Relaxed surfaces of InTaO4 (Cmcm)

Miller indices refer to the conventional cell with roughly a = 5.9 Å, b = 8.9 Å, c = 6.8 Å. A slab's termination, or an adsorbate's site, needn't be the most stable one. Unless it was free, the lattice is the bulk crystal's, which may come from another functional.

A (011) slab with H added as an adsorbate (1 H, 6 In, 24 O and 6 Ta atoms, net moment 1 μB), relaxed in r2SCAN with the first 9 atoms held:
37
Lattice="6.0083 0 0 0 11.0836 0 0 0 22.7079" pbc="T T F"
O 6.003 1.079 6.11
O 6.003 6.84 6.18
O 1.494 9.589 6.394
O 4.5 9.587 6.39
Ta 6.002 8.638 6.838
In 6.002 5.285 7.406
In 3 10.453 7.49
Ta 6.004 1.49 7.783
O 6 3.364 7.829
O 1.618 0.748 8.527
O 4.38 0.744 8.512
O 6.005 8.532 8.662
O 1.408 6.002 8.824
O 4.595 5.994 8.844
O 2.986 3.424 8.951
O 3.014 8.98 9.022
Ta 2.994 5.173 9.416
In 3.014 1.566 9.974
In 0.004 7.151 10.215
Ta 3.017 9.136 10.812
O 2.954 5.338 11.21
O 3.008 10.914 11.171
O 4.43 2.469 11.378
O 1.415 8.321 11.442
O 1.689 2.472 11.486
O 4.62 8.329 11.456
O 6.002 5.519 11.567
Ta 0.025 1.899 12.256
In 3.073 3.753 12.534
O 0 0.124 12.65
In 0.029 9.01 13.047
Ta 5.957 5.325 13.389
O 5.966 2.969 13.682
O 4.216 4.864 13.83
O 1.744 4.663 13.996
O 0.08 7.023 13.999
H 2.441 5.259 14.325

A (011) slab with H added as an adsorbate (1 H, 6 In, 24 O and 6 Ta atoms, net moment 1 μB), relaxed in r2SCAN with the first 9 atoms held:
37
Lattice="6.0083 0 0 0 11.0836 0 0 0 22.7079" pbc="T T F"
O 6.003 1.079 6.11
O 6.003 6.84 6.18
O 1.494 9.589 6.394
O 4.5 9.587 6.39
Ta 6.002 8.638 6.838
In 6.002 5.285 7.406
In 3 10.453 7.49
Ta 6.004 1.49 7.783
O 6 3.364 7.829
O 1.62 0.748 8.528
O 4.375 0.751 8.519
O 6 8.547 8.66
O 1.43 5.972 8.831
O 4.572 5.967 8.829
O 2.995 8.973 9.01
O 2.987 3.387 9.067
Ta 3.001 5.148 9.478
In 2.995 1.51 10.031
In 6.006 7.145 10.159
Ta 2.999 9.096 10.801
O 3.006 10.864 11.216
O 3.038 5.318 11.278
O 0.038 5.521 11.447
O 1.418 8.253 11.432
O 4.584 8.251 11.424
O 4.424 2.352 11.515
O 1.606 2.367 11.589
O 0.016 10.98 11.891
Ta 6.001 1.628 12.28
In 3.04 3.715 12.602
In 5.999 8.952 12.968
Ta 0.044 5.372 13.273
O 4.663 4.21 13.751
O 1.537 4.399 13.795
O 5.968 7.071 13.97
O 5.945 1.627 14.164
H 5.755 2.464 14.612

A (011) slab (6 In, 24 O and 6 Ta atoms), relaxed in r2SCAN with the first 9 atoms held:
36
Lattice="6.0083 0 0 0 11.0836 0 0 0 22.7079" pbc="T T F"
O 6.003 1.079 6.11
O 6.003 6.84 6.18
O 1.494 9.589 6.394
O 4.5 9.587 6.39
Ta 6.002 8.638 6.838
In 6.002 5.285 7.406
In 3 10.453 7.49
Ta 6.004 1.49 7.783
O 6 3.364 7.829
O 1.616 0.741 8.543
O 4.385 0.74 8.544
O 6.001 8.529 8.664
O 1.426 5.929 8.842
O 4.569 5.929 8.841
O 2.997 8.904 8.933
O 2.997 3.334 9.042
Ta 2.998 5.084 9.487
In 3 1.52 10.103
In 6.001 7.062 10.103
Ta 2.997 9.038 10.719
O 2.998 10.789 11.163
O 2.998 5.217 11.273
O 1.426 8.194 11.365
O 4.568 8.194 11.366
O 6.001 5.595 11.544
O 1.615 2.3 11.664
O 4.383 2.301 11.663
Ta 6.003 1.551 12.424
O 6.001 10.761 12.378
In 2.998 3.671 12.718
In 6.001 8.84 12.8
Ta 6.001 5.487 13.37
O 1.496 4.539 13.815
O 4.5 4.537 13.816
O 6.001 7.286 14.026
O 6.003 1.962 14.097
